Relaxed structures: F-43m ZnTe(110) on Cmcm MgTi2O5(001)

4 cells of ZnTe(110) on 6 of MgTi2O5(001), with [1-1-2] along [100]; the film is strained by +4.7% and −0.9% in the plane and −1.4% along its normal. The learned potential PET-MAD placed the film on the substrate, for up to three pairs of terminations. DFT then relaxed up to 6 Å on each side of the interface, with the rest of the substrate held and the rest of the film rigid, and the same atoms of each slab alone.

The strained slab of F-43m ZnTe(110) alone (36 Te and 36 Zn atoms), relaxed in r2SCAN+rVV10:
72
Lattice="-7.4632 0 0 -1.8658 -14.5577 0 0 0 30.72" pbc="T T F"
Te -6.28 -13.681 6.734
Te -3.949 -10.042 6.734
Te -1.616 -6.403 6.734
Te -6.748 -2.762 6.736
Zn -6.141 -11.198 7.456
Zn -3.809 -7.56 7.456
Zn -1.477 -3.92 7.456
Zn -6.608 -0.279 7.456
Zn -5.125 -14.547 8.938
Zn -2.793 -10.906 8.938
Zn -7.925 -7.268 8.939
Zn -5.592 -3.628 8.938
Te -2.667 -13.594 9.022
Te -7.798 -9.956 9.02
Te -5.466 -6.317 9.021
Te -3.133 -2.677 9.022
Zn -8.839 -14.555 11.142
Te -6.377 -13.602 11.109
Zn -6.507 -10.914 11.141
Te -4.045 -9.963 11.109
Zn -4.175 -7.276 11.142
Te -1.714 -6.324 11.11
Zn -1.843 -3.636 11.142
Te -6.843 -2.683 11.109
Zn -5.12 -14.546 13.239
Te -2.661 -13.595 13.238
Zn -2.787 -10.907 13.239
Te -7.792 -9.955 13.238
Zn -7.918 -7.267 13.239
Te -5.46 -6.316 13.238
Zn -5.586 -3.628 13.239
Te -3.128 -2.676 13.238
Zn -8.851 -14.546 15.361
Te -6.393 -13.595 15.359
Zn -6.519 -10.907 15.361
Te -4.061 -9.955 15.359
Zn -4.187 -7.267 15.361
Te -1.728 -6.316 15.359
Zn -1.855 -3.628 15.361
Te -6.859 -2.676 15.359
Zn -5.12 -14.546 17.482
Te -2.661 -13.595 17.481
Zn -2.787 -10.907 17.482
Te -7.792 -9.955 17.481
Zn -7.918 -7.267 17.482
Te -5.46 -6.316 17.481
Zn -5.586 -3.628 17.482
Te -3.128 -2.676 17.481
Zn -8.841 -14.553 19.578
Te -6.379 -13.6 19.61
Zn -6.509 -10.913 19.578
Te -4.046 -9.96 19.61
Zn -4.176 -7.274 19.578
Te -1.714 -6.321 19.61
Zn -1.844 -3.634 19.578
Te -6.845 -2.681 19.61
Te -2.667 -13.593 21.698
Te -7.798 -9.954 21.698
Te -5.466 -6.314 21.698
Te -3.134 -2.675 21.698
Zn -5.127 -14.544 21.782
Zn -2.795 -10.905 21.782
Zn -7.926 -7.265 21.782
Zn -5.593 -3.626 21.782
Zn -6.145 -11.196 23.264
Zn -3.812 -7.557 23.264
Zn -1.48 -3.917 23.264
Zn -6.611 -0.278 23.264
Te -6.282 -13.68 23.986
Te -3.95 -10.04 23.986
Te -1.617 -6.401 23.986
Te -6.748 -2.761 23.986

The interface (24 Mg, 120 O, 36 Te, 48 Ti and 36 Zn atoms), relaxed in r2SCAN+rVV10:
264
Lattice="-7.4632 0 0 -1.8658 -14.5577 0 0 0 51.2" pbc="T T F"
O -7.462 -11.932 6.671
O -3.73 -11.932 6.671
O -5.596 -7.079 6.671
O -1.865 -7.079 6.671
O -7.462 -2.227 6.671
O -3.73 -2.227 6.671
Mg -5.598 -12.535 6.795
Mg -1.866 -12.535 6.795
Mg -7.464 -7.682 6.795
Mg -3.732 -7.682 6.795
Mg -5.598 -2.83 6.795
Mg -1.866 -2.83 6.795
O -5.599 -14.123 7.887
O -1.867 -14.123 7.887
O -7.465 -9.27 7.887
O -3.733 -9.27 7.887
O -5.599 -4.418 7.887
O -1.867 -4.418 7.887
Ti -7.464 -11.02 8.365
Ti -3.733 -11.02 8.365
Ti -5.598 -6.167 8.365
Ti -1.867 -6.167 8.365
Ti -7.464 -1.315 8.365
Ti -3.733 -1.315 8.365
O -5.599 -11.485 8.521
O -1.867 -11.485 8.521
O -7.465 -6.632 8.521
O -3.733 -6.632 8.521
O -5.599 -1.78 8.521
O -1.867 -1.78 8.521
O -7.464 -12.779 9.698
O -3.732 -12.779 9.698
O -5.598 -7.927 9.698
O -1.866 -7.927 9.698
O -7.464 -3.074 9.698
O -3.732 -3.074 9.698
Ti -5.595 -13.295 9.765
Ti -1.863 -13.295 9.765
Ti -7.461 -8.443 9.765
Ti -3.729 -8.443 9.765
Ti -5.595 -3.59 9.765
Ti -1.864 -3.59 9.765
O -7.463 -10.158 10.209
O -3.731 -10.158 10.209
O -5.597 -5.306 10.209
O -1.865 -5.306 10.209
O -7.463 -0.453 10.209
O -3.731 -0.453 10.209
O -5.597 -12.442 11.569
O -1.866 -12.442 11.569
Mg -7.463 -11.613 11.569
Mg -3.732 -11.613 11.569
O -7.463 -7.589 11.569
O -3.732 -7.589 11.569
Mg -5.597 -6.76 11.569
Mg -1.866 -6.76 11.569
O -5.597 -2.737 11.569
O -1.866 -2.737 11.569
Mg -7.463 -1.907 11.569
Mg -3.732 -1.907 11.569
O -7.463 -10.161 12.929
O -3.732 -10.161 12.929
O -5.597 -5.309 12.929
O -1.866 -5.309 12.929
O -7.463 -0.456 12.929
O -3.732 -0.456 12.929
Ti -5.597 -13.265 13.395
Ti -1.866 -13.265 13.395
O -7.463 -12.75 13.439
O -3.732 -12.75 13.439
Ti -7.463 -8.412 13.395
Ti -3.732 -8.412 13.395
O -5.597 -7.897 13.439
O -1.866 -7.897 13.439
Ti -5.597 -3.56 13.395
Ti -1.866 -3.56 13.395
O -7.463 -3.044 13.439
O -3.732 -3.044 13.439
O -5.597 -11.513 14.684
O -1.866 -11.513 14.684
Ti -7.463 -10.998 14.728
Ti -3.732 -10.998 14.728
O -7.463 -6.661 14.684
O -3.732 -6.661 14.684
Ti -5.597 -6.145 14.728
Ti -1.866 -6.145 14.728
O -5.597 -1.808 14.684
O -1.866 -1.808 14.684
Ti -7.463 -1.293 14.728
Ti -3.732 -1.293 14.728
O -5.597 -14.102 15.194
O -1.866 -14.102 15.194
O -7.463 -9.249 15.194
O -3.732 -9.249 15.194
O -5.597 -4.396 15.194
O -1.866 -4.396 15.194
Mg -5.597 -12.65 16.554
Mg -1.866 -12.65 16.554
O -7.463 -11.821 16.554
O -3.732 -11.821 16.554
Mg -7.463 -7.798 16.554
Mg -3.732 -7.798 16.554
O -5.597 -6.969 16.554
O -1.866 -6.969 16.554
Mg -5.597 -2.945 16.554
Mg -1.866 -2.945 16.554
O -7.463 -2.116 16.554
O -3.732 -2.116 16.554
O -5.597 -14.102 17.914
O -1.866 -14.102 17.914
O -7.463 -9.249 17.914
O -3.732 -9.249 17.914
O -5.597 -4.396 17.914
O -1.866 -4.396 17.914
O -5.597 -11.513 18.424
O -1.866 -11.513 18.424
Ti -7.463 -10.998 18.38
Ti -3.732 -10.998 18.38
O -7.463 -6.661 18.424
O -3.732 -6.661 18.424
Ti -5.597 -6.145 18.38
Ti -1.866 -6.145 18.38
O -5.597 -1.808 18.424
O -1.866 -1.808 18.424
Ti -7.463 -1.293 18.38
Ti -3.732 -1.293 18.38
Ti -5.597 -13.265 19.713
Ti -1.866 -13.265 19.713
O -7.463 -12.75 19.669
O -3.732 -12.75 19.669
Ti -7.463 -8.412 19.713
Ti -3.732 -8.412 19.713
O -5.597 -7.897 19.669
O -1.866 -7.897 19.669
Ti -5.597 -3.56 19.713
Ti -1.866 -3.56 19.713
O -7.463 -3.044 19.669
O -3.732 -3.044 19.669
O -7.463 -10.161 20.178
O -3.732 -10.161 20.178
O -5.597 -5.309 20.178
O -1.866 -5.309 20.178
O -7.463 -0.456 20.178
O -3.732 -0.456 20.178
O -5.605 -12.443 21.537
Mg -7.47 -11.64 21.509
Mg -3.73 -11.637 21.511
O -7.465 -7.619 21.54
O -3.725 -7.574 21.526
Mg -5.616 -6.795 21.49
Mg -1.843 -6.77 21.518
O -5.615 -2.743 21.534
Mg -7.456 -1.906 21.531
Mg -3.748 -1.942 21.482
O -1.859 -12.482 21.577
O -1.857 -2.738 21.551
O -3.758 -10.141 22.848
O -5.675 -5.271 22.821
O -3.767 -0.416 22.79
O -7.532 -10.156 22.875
O -1.798 -5.274 22.9
O -7.449 -0.439 22.946
O -3.74 -3.047 23.33
O -3.716 -12.718 23.379
Ti -3.731 -8.337 23.412
O -5.618 -7.917 23.385
O -1.853 -7.851 23.389
Ti -1.879 -3.492 23.43
O -7.467 -3.043 23.435
Ti -5.575 -13.178 23.458
Ti -1.885 -13.223 23.485
O -7.478 -12.786 23.452
Ti -7.476 -8.364 23.502
Ti -5.596 -3.481 23.476
Ti -5.62 -6.068 24.445
Ti -3.723 -1.215 24.414
Ti -7.477 -10.96 24.517
Ti -3.715 -10.894 24.536
O -3.768 -6.602 24.533
O -5.598 -11.448 24.569
Ti -1.886 -6.112 24.562
O -1.899 -1.82 24.604
O -5.565 -1.739 24.6
Ti -7.481 -1.306 24.616
O -1.881 -11.523 24.697
O -7.465 -6.616 24.658
O -5.414 -14.137 25.066
O -3.556 -9.203 25.06
O -5.526 -4.429 25.118
O -7.467 -9.306 25.163
O -2.041 -4.398 25.186
O -2.046 -14.202 25.287
Zn -2.167 -4.003 27.256
Te -7.469 -2.587 27.333
Zn -1.988 -14.468 27.421
Te -7.08 -13.504 27.451
Te -2.266 -6.62 27.494
Te -4.719 -10.197 27.588
Zn -4.525 -7.694 28.068
Zn -6.98 -11.127 28.27
Te -3.701 -2.733 29.287
Te -3.374 -13.658 29.524
Te -6.102 -6.277 29.548
Zn -6.175 -3.515 29.455
Zn -3.972 -0.047 29.48
Zn -3.517 -11.042 29.724
Zn -1.04 -7.289 29.694
Te -8.585 -9.933 29.792
Zn -2.555 -3.573 31.569
Te -7.498 -2.721 31.625
Zn -0.205 -0.042 31.648
Te -7.054 -13.68 31.672
Zn -4.84 -7.26 31.69
Te -2.393 -6.281 31.706
Zn -7.179 -11.016 31.758
Te -4.77 -9.957 31.758
Te -3.328 -13.626 33.798
Zn -3.454 -10.938 33.8
Te -8.459 -9.986 33.798
Zn -1.122 -7.299 33.8
Te -6.126 -6.347 33.798
Zn -6.253 -3.659 33.8
Te -3.794 -2.708 33.798
Zn -3.92 -0.02 33.8
Te -7.059 -13.626 35.92
Zn -7.186 -10.938 35.922
Te -4.727 -9.986 35.92
Zn -4.853 -7.299 35.922
Te -2.395 -6.347 35.92
Zn -2.521 -3.659 35.922
Te -7.526 -2.708 35.92
Zn -0.189 -0.02 35.922
Te -3.328 -13.626 38.042
Zn -3.454 -10.938 38.043
Te -8.459 -9.986 38.042
Zn -1.122 -7.299 38.043
Te -6.126 -6.347 38.042
Zn -6.253 -3.659 38.043
Te -3.794 -2.708 38.042
Zn -3.92 -0.02 38.043
Zn -7.175 -10.944 40.139
Zn -4.843 -7.305 40.139
Zn -2.511 -3.666 40.139
Zn -0.178 -0.026 40.139
Te -7.045 -13.631 40.171
Te -4.713 -9.992 40.171
Te -2.381 -6.352 40.171
Te -7.512 -2.713 40.171
Te -3.334 -13.624 42.259
Zn -3.461 -10.936 42.344
Te -8.465 -9.985 42.259
Zn -1.129 -7.297 42.344
Te -6.133 -6.345 42.259
Zn -6.26 -3.657 42.344
Te -3.8 -2.706 42.259
Zn -3.927 -0.018 42.344
Zn -6.811 -11.227 43.825
Zn -4.479 -7.588 43.825
Zn -2.147 -3.949 43.825
Zn -7.278 -0.309 43.825
Te -6.948 -13.711 44.547
Te -4.616 -10.072 44.547
Te -2.284 -6.432 44.547
Te -7.415 -2.793 44.547
